Relaxed structures from a DFT study of interstitial Li at the extrinsic stacking fault on (111) in Si (Fd-3m)

They can include metastable forms, forms that only their symmetry keeps from distorting, and reference structures, such as a clean host or a free molecule. Many lattices were held, and may come from another functional. Learned potentials proposed many of the starting structures, and made any amorphous part.

A periodic cell with the fault and a point defect at one site (1 Li and 240 Si atoms, charge +1), relaxed in r2SCAN:
241
Lattice="11.54 -6.6626 0 0 13.3252 0 0 0 31.4439" pbc="T T T"
Li 1.929 1.115 1.554
Si 9.611 -3.327 2.332
Si 7.709 0.003 2.334
Si 11.531 0.012 2.334
Si 5.778 3.336 2.332
Si 9.613 3.319 2.333
Si 3.857 6.674 2.334
Si 7.681 6.666 2.333
Si 1.924 9.987 2.332
Si 5.776 9.981 2.334
Si 3.915 -0.039 2.366
Si 1.925 3.409 2.366
Si 11.477 6.625 2.365
Si 7.698 -4.445 3.133
Si 11.529 -4.433 3.139
Si 9.623 -1.111 3.133
Si 3.862 2.229 3.14
Si 7.691 2.218 3.133
Si 5.766 5.553 3.132
Si -0.001 8.889 3.132
Si 3.85 8.889 3.133
Si 1.925 12.2 3.139
Si 5.824 -1.14 3.151
Si 9.567 5.524 3.15
Si 1.924 5.613 3.151
Si 7.693 -4.441 5.487
Si 1.924 -1.108 5.495
Si 5.774 -1.112 5.503
Si 9.617 -1.109 5.487
Si 0.002 2.221 5.495
Si 3.846 2.221 5.495
Si 7.695 2.221 5.487
Si 1.924 5.557 5.502
Si 5.771 5.554 5.487
Si 9.614 5.551 5.502
Si -0.001 8.883 5.487
Si 3.848 8.883 5.487
Si 9.615 -5.55 6.274
Si 7.699 -2.223 6.278
Si 11.538 -2.218 6.274
Si 1.924 1.111 6.277
Si 5.773 1.113 6.274
Si 9.617 1.111 6.273
Si 3.85 4.445 6.274
Si 7.689 4.44 6.277
Si 1.924 7.78 6.277
Si 5.77 7.774 6.273
Si 0 11.102 6.274
Si 3.848 11.102 6.274
Si 9.617 -5.551 8.629
Si 3.846 -2.22 8.629
Si 7.695 -2.221 8.631
Si 1.923 1.111 8.632
Si 5.77 1.112 8.629
Si 9.617 1.111 8.628
Si 0 4.442 8.629
Si 3.847 4.442 8.629
Si 7.692 4.442 8.631
Si 1.923 7.775 8.631
Si 5.77 7.774 8.628
Si 0 11.105 8.629
Si 5.77 -3.331 9.411
Si 9.618 -3.331 9.412
Si 0 0 9.412
Si 3.847 0.001 9.411
Si 7.694 0.001 9.41
Si 1.923 3.333 9.411
Si 5.769 3.332 9.413
Si 9.617 3.332 9.41
Si 0 6.664 9.411
Si 3.847 6.664 9.41
Si 7.693 6.663 9.41
Si 1.923 9.996 9.412
Si 5.769 -3.331 11.763
Si 9.617 -3.331 11.765
Si -0.001 0 11.764
Si 3.846 0 11.764
Si 7.693 0.001 11.763
Si 1.923 3.332 11.764
Si 5.769 3.332 11.765
Si 9.616 3.332 11.763
Si -0.001 6.663 11.763
Si 3.846 6.663 11.763
Si 7.693 6.663 11.763
Si 1.923 9.995 11.765
Si 7.693 -4.441 12.549
Si 5.77 -1.11 12.549
Si 9.616 -1.11 12.549
Si 7.693 2.221 12.549
Si 1.923 5.553 12.549
Si 5.77 5.553 12.549
Si 9.616 5.553 12.549
Si 0 8.884 12.549
Si 3.846 8.884 12.549
Si 1.923 -1.11 12.55
Si 0 2.221 12.55
Si 3.846 2.221 12.55
Si 7.693 -4.441 14.922
Si 1.923 -1.11 14.923
Si 5.77 -1.11 14.923
Si 9.616 -1.11 14.923
Si 0 2.221 14.923
Si 3.846 2.221 14.923
Si 7.693 2.221 14.923
Si 1.923 5.553 14.923
Si 5.77 5.553 14.923
Si 9.616 5.553 14.923
Si 0 8.884 14.922
Si 3.846 8.884 14.922
Si 5.769 -3.331 15.707
Si 9.616 -3.331 15.708
Si -0.001 0 15.708
Si 3.846 0 15.708
Si 7.693 0 15.708
Si 1.923 3.332 15.708
Si 5.77 3.332 15.708
Si 9.616 3.332 15.708
Si -0.001 6.663 15.707
Si 3.846 6.663 15.707
Si 7.693 6.663 15.707
Si 1.923 9.994 15.708
Si 5.77 -3.331 18.058
Si 9.616 -3.331 18.058
Si 0 0 18.059
Si 3.847 0 18.059
Si 7.693 0.001 18.058
Si 1.923 3.332 18.059
Si 5.77 3.332 18.058
Si 9.617 3.332 18.058
Si 0 6.663 18.058
Si 3.847 6.663 18.058
Si 7.693 6.663 18.058
Si 1.923 9.994 18.058
Si 9.616 -5.552 18.843
Si 3.847 -2.221 18.843
Si 7.693 -2.22 18.843
Si 1.923 1.111 18.844
Si 5.77 1.111 18.843
Si 9.616 1.111 18.844
Si 0 4.442 18.843
Si 3.847 4.442 18.843
Si 7.693 4.442 18.843
Si 1.923 7.773 18.843
Si 5.77 7.773 18.844
Si 0 11.105 18.843
Si 9.616 -5.552 21.217
Si 3.847 -2.221 21.216
Si 7.693 -2.22 21.216
Si 1.923 1.111 21.217
Si 5.771 1.111 21.217
Si 9.617 1.111 21.217
Si 0 4.443 21.217
Si 3.847 4.443 21.217
Si 7.694 4.443 21.216
Si 1.923 7.773 21.216
Si 5.77 7.773 21.217
Si 0 11.104 21.217
Si 5.77 -3.331 22.003
Si 9.616 -3.33 22.001
Si 0 0 22.002
Si 3.847 0 22.002
Si 7.694 0.001 22.003
Si 1.924 3.332 22.002
Si 5.771 3.332 22.001
Si 9.617 3.332 22.003
Si 0 6.663 22.003
Si 3.847 6.663 22.003
Si 7.693 6.663 22.003
Si 1.924 9.994 22.001
Si 11.539 -6.663 24.354
Si 5.77 -3.331 24.356
Si 9.614 -3.329 24.353
Si 3.848 0 24.354
Si 7.694 0.001 24.356
Si 1.923 3.333 24.354
Si 5.773 3.334 24.353
Si 9.617 3.332 24.356
Si 0 6.663 24.356
Si 3.847 6.663 24.356
Si 7.693 6.663 24.356
Si 1.923 9.991 24.353
Si 7.694 -4.441 25.139
Si 11.538 -4.44 25.131
Si 5.771 -1.11 25.138
Si 9.617 -1.11 25.139
Si 3.849 2.223 25.131
Si 7.694 2.221 25.139
Si 1.924 5.554 25.138
Si 5.77 5.553 25.139
Si 9.616 5.552 25.138
Si 0 8.884 25.139
Si 3.847 8.884 25.139
Si 1.924 12.213 25.131
Si 7.692 -4.441 27.494
Si 11.528 -4.434 27.485
Si 5.772 -1.111 27.493
Si 9.616 -1.109 27.494
Si 3.86 2.229 27.485
Si 7.695 2.222 27.494
Si 1.924 5.555 27.493
Si 5.771 5.554 27.494
Si 9.615 5.552 27.493
Si 0 8.883 27.494
Si 3.847 8.883 27.494
Si 1.924 12.201 27.485
Si 1.924 1.111 28.217
Si 3.85 -2.221 28.278
Si 7.695 -2.221 28.279
Si 5.773 1.109 28.278
Si 9.617 1.111 28.279
Si 0.001 4.446 28.278
Si 3.846 4.446 28.278
Si 7.693 4.442 28.279
Si 11.537 4.442 28.278
Si 1.924 7.775 28.279
Si 5.77 7.774 28.279
Si 9.615 7.772 28.278
Si 9.61 -5.545 30.634
Si 7.692 -2.219 30.633
Si 11.531 -2.217 30.634
Si 1.925 1.111 30.558
Si 5.779 1.118 30.634
Si 9.617 1.111 30.634
Si 3.857 4.446 30.634
Si 7.696 4.444 30.633
Si 1.924 7.771 30.633
Si 5.771 7.774 30.634
Si 0.002 11.095 30.634
Si 3.846 11.095 30.634
Si 5.773 -3.332 31.424
Si 9.614 -3.328 31.424
Si 3.863 -0.008 31.415
Si 7.697 -0.001 31.423
Si 1.925 3.349 31.415
Si 5.775 3.334 31.424
Si 9.615 3.331 31.423
Si 0.001 6.666 31.424
Si 3.847 6.666 31.423
Si 7.692 6.662 31.423
Si 11.528 6.656 31.415
Si 1.924 9.99 31.423

A periodic cell with the fault and a point defect at one site (1 Li and 240 Si atoms, charge +1), relaxed in r2SCAN:
241
Lattice="11.54 -6.6626 0 0 13.3252 0 0 0 31.4439" pbc="T T T"
Li 3.835 2.226 0.775
Si 9.609 -3.332 2.344
Si 7.692 -0.004 2.344
Si 11.532 -0.002 2.344
Si 9.614 3.331 2.344
Si 3.841 6.665 2.343
Si 7.69 6.661 2.344
Si 11.531 6.658 2.344
Si 1.918 9.989 2.343
Si 5.764 9.989 2.344
Si 3.843 -0.019 2.354
Si 1.904 3.337 2.353
Si 5.778 3.337 2.353
Si 11.527 -4.45 3.134
Si 5.775 -1.117 3.133
Si 9.613 -1.114 3.134
Si 7.696 2.213 3.133
Si 11.535 2.218 3.133
Si 9.61 5.549 3.134
Si 1.92 5.56 3.134
Si 5.763 5.56 3.134
Si 3.841 8.884 3.134
Si 7.688 8.881 3.133
Si 1.909 12.208 3.133
Si 3.842 2.218 3.212
Si 11.533 -4.443 5.49
Si 5.764 -1.117 5.489
Si 9.611 -1.113 5.488
Si 7.691 2.221 5.489
Si 11.535 2.218 5.488
Si 1.915 5.55 5.49
Si 9.612 5.55 5.488
Si 5.768 5.55 5.489
Si 3.841 8.879 5.488
Si 7.688 8.881 5.488
Si 1.919 12.208 5.489
Si 3.842 2.218 5.552
Si 7.69 -2.225 6.273
Si 11.533 -2.223 6.275
Si 1.906 1.099 6.283
Si 5.779 1.1 6.283
Si 9.613 1.107 6.273
Si 7.69 4.44 6.274
Si 11.534 4.438 6.273
Si 3.842 4.454 6.283
Si 1.918 7.771 6.273
Si 5.765 7.772 6.273
Si 9.61 7.77 6.273
Si 3.842 11.099 6.274
Si 7.689 -2.225 8.628
Si 11.535 -2.224 8.629
Si 1.917 1.105 8.637
Si 5.768 1.106 8.637
Si 9.612 1.107 8.628
Si 3.842 4.441 8.637
Si 7.69 4.438 8.629
Si 11.536 4.438 8.628
Si 1.918 7.769 8.628
Si 5.766 7.769 8.628
Si 9.612 7.77 8.628
Si 3.842 11.1 8.629
Si 9.612 -3.335 9.411
Si 3.843 -0.005 9.413
Si 7.692 -0.005 9.414
Si 11.536 -0.003 9.412
Si 1.918 3.328 9.413
Si 5.767 3.329 9.413
Si 9.613 3.328 9.411
Si 3.842 6.662 9.414
Si 7.689 6.659 9.411
Si 11.533 6.658 9.414
Si 1.919 9.99 9.411
Si 5.766 9.99 9.411
Si 9.613 -3.335 11.764
Si 3.843 -0.003 11.765
Si 7.69 -0.004 11.766
Si 11.536 -0.003 11.764
Si 1.919 3.329 11.765
Si 5.767 3.329 11.766
Si 9.613 3.328 11.764
Si 3.843 6.661 11.766
Si 7.69 6.66 11.764
Si 11.535 6.659 11.766
Si 1.919 9.991 11.764
Si 5.766 9.991 11.764
Si 11.536 -4.445 12.551
Si 5.767 -1.114 12.55
Si 9.614 -1.114 12.551
Si 3.843 2.218 12.55
Si 7.69 2.218 12.55
Si 11.537 2.218 12.55
Si 1.92 5.55 12.551
Si 5.767 5.55 12.551
Si 9.612 5.549 12.551
Si 3.843 8.881 12.551
Si 7.69 8.88 12.55
Si 1.92 12.211 12.55
Si 11.537 -4.443 14.924
Si 5.768 -1.112 14.924
Si 9.614 -1.112 14.924
Si 3.844 2.219 14.923
Si 7.691 2.219 14.924
Si 11.537 2.219 14.924
Si 1.921 5.551 14.924
Si 5.767 5.551 14.924
Si 9.614 5.55 14.924
Si 3.844 8.883 14.924
Si 7.691 8.882 14.924
Si 1.921 12.213 14.924
Si 9.614 -3.333 15.709
Si 3.844 -0.002 15.708
Si 7.691 -0.002 15.709
Si 11.537 -0.002 15.709
Si 1.921 3.33 15.708
Si 5.767 3.33 15.708
Si 9.614 3.329 15.709
Si 3.844 6.661 15.709
Si 7.69 6.661 15.709
Si 11.537 6.661 15.709
Si 1.92 9.993 15.709
Si 5.767 9.992 15.709
Si 5.768 -3.331 18.06
Si 9.615 -3.332 18.06
Si 3.845 0 18.059
Si 7.692 0 18.06
Si 11.539 0 18.06
Si 1.922 3.331 18.059
Si 5.768 3.331 18.059
Si 9.615 3.331 18.06
Si 3.845 6.663 18.06
Si 7.691 6.662 18.06
Si 11.538 6.662 18.059
Si 1.921 9.994 18.06
Si 7.692 -2.222 18.845
Si 11.538 -2.221 18.845
Si 1.921 1.11 18.844
Si 5.768 1.11 18.844
Si 9.615 1.11 18.845
Si 3.845 4.441 18.844
Si 7.691 4.441 18.845
Si 11.538 4.441 18.845
Si 1.921 7.773 18.845
Si 5.768 7.773 18.845
Si 9.615 7.772 18.845
Si 3.845 11.104 18.845
Si 9.615 -5.552 21.218
Si 3.845 -2.221 21.218
Si 7.692 -2.221 21.218
Si 11.539 -2.221 21.218
Si 1.922 1.111 21.217
Si 5.768 1.11 21.217
Si 9.616 1.11 21.218
Si 3.845 4.442 21.217
Si 7.692 4.442 21.218
Si 11.538 4.441 21.218
Si 1.922 7.773 21.218
Si 5.769 7.773 21.218
Si 5.769 -3.331 22.004
Si 9.616 -3.332 22.004
Si -0.001 0 22.003
Si 3.845 0 22.004
Si 7.692 0 22.002
Si 1.922 3.331 22.003
Si 5.769 3.331 22.003
Si 9.615 3.331 22.004
Si -0.001 6.663 22.004
Si 3.846 6.662 22.003
Si 7.692 6.662 22.004
Si 1.922 9.994 22.004
Si 11.538 -6.663 24.355
Si 9.614 -3.332 24.357
Si 3.844 -0.001 24.356
Si 7.69 0 24.355
Si 11.538 0 24.357
Si 1.921 3.331 24.356
Si 5.768 3.331 24.356
Si 9.615 3.33 24.357
Si 3.844 6.661 24.355
Si 7.691 6.662 24.357
Si 1.921 9.993 24.357
Si 5.768 9.993 24.357
Si 11.538 -4.443 25.139
Si 5.768 -1.11 25.139
Si 9.613 -1.11 25.136
Si 3.845 2.22 25.136
Si 7.691 2.22 25.138
Si 11.538 2.22 25.14
Si 1.922 5.552 25.138
Si 5.767 5.551 25.138
Si 9.616 5.552 25.136
Si 3.845 8.881 25.136
Si 7.691 8.883 25.14
Si 1.921 12.215 25.139
Si 11.534 -4.445 27.494
Si 5.769 -1.113 27.494
Si 9.608 -1.109 27.49
Si 3.843 2.219 27.491
Si 7.692 2.219 27.494
Si 11.536 2.22 27.494
Si 1.919 5.554 27.494
Si 5.766 5.554 27.494
Si 9.618 5.554 27.49
Si 3.843 8.877 27.49
Si 7.689 8.882 27.494
Si 1.917 12.212 27.494
Si 7.69 -2.223 28.28
Si 11.533 -2.22 28.265
Si 1.921 1.11 28.273
Si 5.766 1.11 28.274
Si 9.614 1.11 28.28
Si 3.843 4.439 28.273
Si 7.693 4.443 28.266
Si 11.536 4.44 28.28
Si 1.919 7.773 28.28
Si 5.767 7.773 28.281
Si 9.612 7.772 28.281
Si 3.843 11.099 28.266
Si 9.614 -5.55 30.635
Si 7.683 -2.221 30.635
Si 11.481 -2.192 30.616
Si 1.906 1.102 30.629
Si 5.777 1.102 30.629
Si 9.609 1.113 30.635
Si 3.84 4.455 30.628
Si 7.739 4.47 30.617
Si 1.916 7.767 30.635
Si 5.766 7.767 30.635
Si 3.842 11.044 30.617
Si 0 11.104 30.635
Si 9.597 -3.335 31.434
Si 3.842 -0.077 31.403
Si 7.695 -0.005 31.435
Si 11.531 0.012 31.434
Si 9.625 3.328 31.433
Si 1.85 3.369 31.402
Si 5.83 3.367 31.403
Si 3.841 6.668 31.435
Si 7.693 6.674 31.433
Si 11.529 6.658 31.435
Si 1.909 9.982 31.433
Si 5.774 9.982 31.433

A periodic cell with the fault and a point defect at one site (1 Li and 240 Si atoms, charge +1), relaxed in r2SCAN:
241
Lattice="11.54 -6.6626 0 0 13.3252 0 0 0 31.4439" pbc="T T T"
Si 5.774 -3.33 2.341
Si 9.62 -3.33 2.341
Si 0.004 0.002 2.341
Si 3.85 0.002 2.342
Si 7.697 0.002 2.341
Si 1.927 3.333 2.342
Si 5.774 3.333 2.342
Si 9.621 3.333 2.341
Si 0.004 6.664 2.341
Si 3.85 6.664 2.341
Si 7.697 6.664 2.341
Si 1.927 9.995 2.341
Si 7.697 -4.44 3.124
Si 1.927 -1.109 3.124
Si 5.774 -1.109 3.124
Si 9.621 -1.109 3.124
Si 0.004 2.222 3.124
Si 3.851 2.223 3.125
Si 7.697 2.223 3.124
Si 1.927 5.554 3.124
Si 5.774 5.554 3.124
Si 9.62 5.554 3.124
Si 0.004 8.885 3.124
Si 3.85 8.885 3.124
Si 7.697 -4.44 5.479
Si 1.926 -1.109 5.479
Si 5.773 -1.109 5.479
Si 9.62 -1.109 5.479
Si 0.003 2.223 5.479
Si 3.85 2.223 5.479
Si 7.697 2.223 5.479
Si 1.927 5.554 5.479
Si 5.773 5.554 5.479
Si 9.62 5.554 5.479
Si 0.003 8.885 5.479
Si 3.85 8.885 5.479
Si 9.62 -5.551 6.262
Si 3.85 -2.219 6.261
Si 7.697 -2.219 6.262
Si 1.926 1.112 6.262
Si 5.774 1.112 6.262
Si 9.62 1.112 6.262
Si 0.003 4.444 6.262
Si 3.85 4.444 6.262
Si 7.697 4.444 6.262
Si 1.927 7.775 6.262
Si 5.773 7.775 6.262
Si 0.003 11.106 6.262
Si 9.619 -5.55 8.617
Si 3.849 -2.219 8.616
Si 7.696 -2.218 8.617
Si 1.926 1.112 8.617
Si 5.773 1.112 8.617
Si 9.619 1.112 8.617
Si 0.003 4.444 8.616
Si 3.849 4.444 8.617
Si 7.696 4.444 8.617
Si 1.926 7.775 8.617
Si 5.772 7.775 8.617
Si 0.002 11.106 8.617
Si 5.773 -3.328 9.399
Si 9.62 -3.33 9.399
Si 0.003 0.002 9.399
Si 3.849 0.002 9.398
Si 7.696 0.002 9.4
Si 1.926 3.333 9.398
Si 5.773 3.334 9.398
Si 9.619 3.333 9.399
Si 0.003 6.665 9.399
Si 3.849 6.665 9.4
Si 7.695 6.665 9.399
Si 1.926 9.997 9.399
Si 5.773 -3.328 11.752
Si 9.619 -3.329 11.752
Si 0.003 0.003 11.753
Si 3.849 0.002 11.751
Si 7.696 0.003 11.753
Si 1.926 3.334 11.752
Si 5.772 3.334 11.752
Si 9.619 3.333 11.752
Si 0.003 6.666 11.752
Si 3.849 6.665 11.753
Si 7.695 6.665 11.752
Si 1.925 9.997 11.752
Si 7.696 -4.439 12.538
Si 1.927 -1.107 12.539
Si 5.772 -1.107 12.539
Si 9.62 -1.108 12.536
Si 0.003 2.224 12.539
Si 3.849 2.224 12.536
Si 7.695 2.224 12.539
Si 1.926 5.554 12.539
Si 5.773 5.554 12.539
Si 9.619 5.555 12.537
Si 0.003 8.886 12.538
Si 3.849 8.887 12.536
Si 7.696 -4.438 14.911
Si 1.927 -1.108 14.914
Si 5.773 -1.108 14.914
Si 9.624 -1.109 14.909
Si 0.002 2.226 14.914
Si 3.85 2.224 14.91
Si 7.697 2.226 14.914
Si 1.925 5.556 14.914
Si 5.775 5.556 14.914
Si 9.616 5.553 14.909
Si 0.003 8.887 14.911
Si 3.85 8.891 14.909
Si 5.774 -3.328 15.7
Si 9.619 -3.328 15.699
Si 0 0.002 15.69
Si 3.85 0.007 15.699
Si 7.699 0.002 15.689
Si 1.929 3.333 15.699
Si 5.77 3.333 15.699
Si 9.621 3.334 15.7
Si 0.003 6.667 15.7
Si 3.85 6.669 15.689
Si 7.697 6.667 15.7
Si 1.926 9.997 15.699
Si 5.776 -3.323 18.05
Si 9.624 -3.331 18.049
Si 7.738 -0.019 18.037
Si 9.618 3.332 18.049
Si 11.507 6.645 18.038
Si 0.009 6.666 18.05
Si 3.851 6.712 18.037
Si 7.694 6.666 18.049
Si 1.926 10.002 18.049
Si 3.852 -0.003 18.053
Si 1.922 3.339 18.053
Si 5.781 3.338 18.053
Si 9.61 -5.547 18.847
Si 3.851 -2.222 18.848
Si 7.702 -2.228 18.847
Si 1.881 1.087 18.826
Si 5.824 1.085 18.824
Si 9.632 1.116 18.847
Si 0 4.448 18.848
Si 7.702 4.448 18.848
Si 3.851 4.502 18.825
Si 1.921 7.786 18.847
Si 5.781 7.786 18.847
Si 0 11.098 18.847
Li 3.862 2.229 20.023
Si 9.611 -5.547 21.219
Si 3.851 -2.222 21.218
Si 7.702 -2.228 21.219
Si 1.883 1.088 21.239
Si 5.823 1.086 21.24
Si 9.633 1.116 21.219
Si 0.001 4.447 21.218
Si 7.702 4.448 21.218
Si 3.851 4.501 21.24
Si 1.921 7.785 21.219
Si 5.782 7.785 21.219
Si 0.001 11.098 21.219
Si 5.776 -3.323 22.018
Si 9.624 -3.331 22.017
Si 3.852 -0.003 22.013
Si 7.737 -0.018 22.029
Si 1.923 3.339 22.013
Si 5.781 3.338 22.013
Si 9.619 3.332 22.017
Si 11.508 6.645 22.028
Si 0.009 6.665 22.018
Si 3.852 6.711 22.029
Si 7.694 6.665 22.018
Si 1.927 10.002 22.018
Si 5.775 -3.329 24.37
Si 9.621 -3.329 24.37
Si 0.002 0.002 24.379
Si 3.851 0.007 24.37
Si 7.701 0.001 24.38
Si 1.931 3.333 24.37
Si 5.771 3.332 24.37
Si 9.622 3.334 24.37
Si 0.005 6.667 24.37
Si 3.851 6.669 24.38
Si 7.698 6.666 24.37
Si 1.927 9.997 24.37
Si 7.698 -4.439 25.154
Si 1.929 -1.109 25.152
Si 5.774 -1.109 25.153
Si 9.625 -1.11 25.157
Si 0.004 2.225 25.152
Si 3.851 2.224 25.156
Si 7.699 2.225 25.152
Si 1.927 5.555 25.152
Si 5.776 5.555 25.152
Si 9.618 5.553 25.157
Si 0.005 8.887 25.154
Si 3.851 8.891 25.157
Si 7.698 -4.439 27.509
Si 1.929 -1.108 27.508
Si 5.773 -1.108 27.508
Si 9.622 -1.109 27.511
Si 0.005 2.224 27.508
Si 3.851 2.223 27.512
Si 7.696 2.224 27.508
Si 1.928 5.553 27.508
Si 5.774 5.553 27.508
Si 9.62 5.554 27.511
Si 0.004 8.886 27.509
Si 3.851 8.887 27.511
Si 9.621 -5.55 28.291
Si 3.851 -2.218 28.293
Si 7.697 -2.219 28.291
Si 1.927 1.113 28.293
Si 5.775 1.113 28.293
Si 9.621 1.113 28.291
Si 0.005 4.444 28.293
Si 3.851 4.444 28.293
Si 7.697 4.444 28.293
Si 1.927 7.775 28.291
Si 5.775 7.775 28.291
Si 0.005 11.107 28.291
Si 9.621 -5.55 30.647
Si 3.851 -2.219 30.648
Si 7.697 -2.219 30.647
Si 1.927 1.112 30.648
Si 5.774 1.112 30.648
Si 9.62 1.112 30.647
Si 0.004 4.443 30.648
Si 3.851 4.443 30.648
Si 7.697 4.443 30.648
Si 1.927 7.774 30.647
Si 5.774 7.774 30.647
Si 0.004 11.106 30.647
Si 5.774 -3.33 31.43
Si 9.62 -3.329 31.43
Si 0.004 0.002 31.43
Si 3.851 0.002 31.431
Si 7.697 0.002 31.43
Si 1.928 3.333 31.431
Si 5.774 3.333 31.431
Si 9.621 3.333 31.43
Si 0.004 6.664 31.43
Si 3.851 6.664 31.43
Si 7.698 6.665 31.43
Si 1.927 9.995 31.43
